Relaxed structures from a DFT study of the (21-33) twin boundary in hcp Ru

They can include metastable forms and reference structures, such as a clean host or a free molecule. Learned potentials proposed many of the starting structures, and made any amorphous part.

One form of the boundary (Ru64), relaxed in r2SCAN:
64
Lattice="5.0477 0 0 0.7243 7.1176 0 0 0 24.5602" pbc="T T T"
Ru 1.209 2.967 0.283
Ru 3.733 2.183 0.409
Ru 1.947 5.475 1.062
Ru 4.476 4.696 1.179
Ru 1.974 0.833 1.86
Ru 4.49 0.075 1.979
Ru 2.664 3.331 2.47
Ru 5.171 2.543 2.632
Ru 0.898 5.056 3.43
Ru 3.419 5.848 3.354
Ru 3.41 1.171 4.195
Ru 0.877 0.395 4.362
Ru 1.57 2.875 4.727
Ru 4.094 3.719 4.663
Ru 4.854 6.111 5.633
Ru 2.294 5.362 5.675
Ru 3.148 2.707 6.716
Ru 0.576 3.588 6.833
Ru 2.403 0.264 7.18
Ru 4.926 0.987 7.334
Ru 2.41 4.862 8.144
Ru 4.909 5.684 8.19
Ru 1.653 2.362 8.862
Ru 4.185 3.155 9.017
Ru 1.676 7.008 9.512
Ru 3.48 0.664 9.665
Ru 0.96 4.523 10.328
Ru 3.492 5.302 10.464
Ru 0.217 2.014 11.1
Ru 2.733 2.792 11.225
Ru 5.276 6.652 11.835
Ru 2.028 0.296 11.959
Ru 4.563 4.15 12.563
Ru 2.039 4.935 12.69
Ru 3.825 1.643 13.342
Ru 1.296 2.422 13.459
Ru 3.798 6.284 14.14
Ru 1.282 7.043 14.259
Ru 3.108 3.786 14.751
Ru 0.601 4.575 14.913
Ru 2.353 1.27 15.634
Ru 4.874 2.062 15.71
Ru 2.362 5.946 16.475
Ru 4.895 6.723 16.642
Ru 1.678 3.398 16.943
Ru 4.202 4.243 17.007
Ru 0.918 1.007 17.913
Ru 3.478 1.755 17.955
Ru 2.624 4.41 18.996
Ru 5.196 3.53 19.113
Ru 3.369 6.853 19.46
Ru 0.846 6.13 19.614
Ru 3.362 2.256 20.424
Ru 0.863 1.433 20.47
Ru 4.119 4.756 21.142
Ru 1.587 3.962 21.297
Ru 4.096 0.11 21.792
Ru 2.292 6.454 21.945
Ru 4.812 2.595 22.608
Ru 2.28 1.815 22.744
Ru 5.555 5.104 23.38
Ru 3.039 4.325 23.505
Ru 0.496 0.465 24.115
Ru 3.744 6.822 24.239

One form of the boundary (Ru64), relaxed in r2SCAN:
64
Lattice="5.0477 0 0 0.7243 7.1176 0 0 0 24.7834" pbc="T T T"
Ru 5.225 2.168 0.354
Ru 2.709 1.391 0.458
Ru 0.908 4.668 1.093
Ru 3.427 3.908 1.247
Ru 0.903 0.034 1.822
Ru 4.145 6.371 1.968
Ru 1.633 2.525 2.597
Ru 4.179 1.742 2.724
Ru 2.358 5.016 3.423
Ru 4.874 4.216 3.453
Ru 2.368 0.433 4.041
Ru 5.585 6.795 4.183
Ru 3.037 2.877 4.81
Ru 0.514 2.145 5.019
Ru 4.008 5.322 5.588
Ru 2.042 6.836 6.224
Ru 3.747 0.697 6.472
Ru 1.585 4.255 6.732
Ru 4.204 3.277 6.98
Ru 1.122 1.763 7.616
Ru 3.4 5.704 8.185
Ru 0.875 6.436 8.394
Ru 2.699 3.236 9.02
Ru 5.254 3.992 9.163
Ru 1.988 0.657 9.751
Ru 4.52 1.457 9.781
Ru 2.017 5.3 10.479
Ru 4.519 6.084 10.607
Ru 1.259 2.812 11.236
Ru 3.789 3.593 11.381
Ru 0.541 0.349 11.956
Ru 3.069 1.109 12.111
Ru 0.547 4.949 12.746
Ru 3.063 5.727 12.85
Ru 4.864 2.449 13.484
Ru 2.345 3.21 13.639
Ru 4.869 7.084 14.214
Ru 1.627 0.747 14.36
Ru 4.139 4.593 14.988
Ru 1.593 5.376 15.116
Ru 3.414 2.102 15.815
Ru 0.898 2.902 15.845
Ru 3.404 6.685 16.433
Ru 0.187 0.323 16.575
Ru 2.735 4.241 17.201
Ru 5.258 4.972 17.41
Ru 1.764 1.796 17.979
Ru 3.73 0.282 18.616
Ru 2.025 6.421 18.863
Ru 4.187 2.862 19.124
Ru 1.568 3.841 19.371
Ru 4.65 5.355 20.008
Ru 2.372 1.413 20.577
Ru 4.897 0.682 20.786
Ru 3.073 3.882 21.412
Ru 0.518 3.126 21.554
Ru 3.784 6.461 22.142
Ru 1.252 5.661 22.172
Ru 3.755 1.817 22.871
Ru 1.253 1.034 22.999
Ru 4.513 4.306 23.627
Ru 1.983 3.525 23.773
Ru 5.231 6.769 24.348
Ru 2.703 6.008 24.503

The cleaved cell (Ru64), relaxed in r2SCAN:
64
Lattice="5.0477 0 0 0.7243 7.1176 0 0 0 37.5602" pbc="T T F"
Ru 3.15 2.738 7.085
Ru 0.619 3.452 7.201
Ru 2.439 0.26 7.824
Ru 4.913 1.015 7.89
Ru 2.432 4.885 8.42
Ru 4.945 5.622 8.532
Ru 1.686 2.332 9.202
Ru 4.22 3.143 9.315
Ru 1.705 6.986 9.955
Ru 3.49 0.636 10.084
Ru 0.986 4.514 10.67
Ru 3.508 5.272 10.794
Ru 0.234 2.001 11.471
Ru 2.752 2.775 11.585
Ru 5.275 6.625 12.216
Ru 2.034 0.276 12.359
Ru 4.584 4.139 12.912
Ru 2.061 4.914 13.05
Ru 3.838 1.63 13.708
Ru 1.308 2.407 13.824
Ru 3.807 6.27 14.524
Ru 1.285 7.03 14.633
Ru 3.122 3.77 15.114
Ru 0.613 4.561 15.274
Ru 2.364 1.259 16.007
Ru 4.885 2.049 16.077
Ru 2.371 5.937 16.848
Ru 4.903 6.716 17.012
Ru 1.686 3.393 17.306
Ru 4.211 4.235 17.369
Ru 0.924 1.007 18.283
Ru 3.487 1.752 18.327
Ru 2.624 4.425 19.353
Ru 5.19 3.541 19.481
Ru 3.359 6.864 19.84
Ru 0.839 6.143 19.973
Ru 0.853 1.448 20.841
Ru 3.353 2.273 20.793
Ru 4.108 4.77 21.507
Ru 1.577 3.977 21.659
Ru 4.079 0.125 22.155
Ru 2.279 6.467 22.306
Ru 4.799 2.613 22.983
Ru 2.274 1.837 23.113
Ru 5.54 5.117 23.739
Ru 3.022 4.343 23.87
Ru 0.481 0.482 24.476
Ru 3.732 6.837 24.6
Ru 1.211 2.988 25.225
Ru 3.732 2.21 25.358
Ru 1.926 5.482 25.975
Ru 4.452 4.711 26.095
Ru 1.944 0.858 26.749
Ru 4.47 0.101 26.873
Ru 2.66 3.345 27.485
Ru 5.198 2.577 27.614
Ru 3.389 5.848 28.244
Ru 0.851 5.043 28.363
Ru 3.385 1.213 29.019
Ru 0.873 0.473 29.126
Ru 1.603 2.967 29.738
Ru 4.078 3.724 29.678
Ru 4.829 6.164 30.358
Ru 2.313 5.45 30.476

The cleaved cell (Ru64), relaxed in r2SCAN:
64
Lattice="5.0477 0 0 0.7243 7.1176 0 0 0 37.5602" pbc="T T F"
Ru 1.731 2.299 7.085
Ru 4.243 3.016 7.198
Ru 1.741 6.94 7.832
Ru 3.491 0.576 7.895
Ru 1.014 4.451 8.405
Ru 3.533 5.189 8.529
Ru 0.261 1.894 9.205
Ru 2.797 2.711 9.314
Ru 5.322 6.552 9.965
Ru 2.067 0.193 10.1
Ru 4.63 4.082 10.652
Ru 2.102 4.846 10.77
Ru 3.86 1.556 11.468
Ru 1.332 2.334 11.58
Ru 3.838 6.196 12.275
Ru 1.319 6.961 12.39
Ru 3.16 3.701 12.843
Ru 0.656 4.489 13.014
Ru 2.398 1.189 13.754
Ru 4.92 1.975 13.824
Ru 2.399 5.867 14.599
Ru 4.93 6.649 14.777
Ru 1.717 3.328 15.056
Ru 4.241 4.165 15.106
Ru 0.963 0.938 16.029
Ru 3.522 1.692 16.071
Ru 2.671 4.366 17.096
Ru 5.239 3.481 17.222
Ru 3.41 6.801 17.584
Ru 0.883 6.079 17.725
Ru 3.403 2.214 18.538
Ru 0.906 1.392 18.583
Ru 4.157 4.712 19.25
Ru 1.625 3.92 19.404
Ru 4.13 0.066 19.897
Ru 2.328 6.41 20.056
Ru 4.852 2.548 20.731
Ru 2.323 1.772 20.861
Ru 0.543 5.055 21.486
Ru 3.072 4.28 21.614
Ru 0.524 0.424 22.219
Ru 3.777 6.77 22.329
Ru 1.258 2.925 22.979
Ru 3.787 2.154 23.1
Ru 1.988 5.418 23.728
Ru 4.513 4.647 23.856
Ru 1.997 0.789 24.474
Ru 4.515 0.025 24.614
Ru 2.712 3.288 25.22
Ru 5.235 2.513 25.354
Ru 3.432 5.782 25.972
Ru 0.908 5.014 26.092
Ru 3.449 1.162 26.755
Ru 0.931 0.404 26.871
Ru 4.161 3.647 27.477
Ru 1.652 2.876 27.609
Ru 4.891 6.15 28.241
Ru 2.352 5.34 28.359
Ru 4.888 1.516 29.018
Ru 2.376 0.774 29.127
Ru 3.107 3.27 29.736
Ru 0.531 4.026 29.673
Ru 1.284 6.465 30.354
Ru 3.819 5.752 30.475
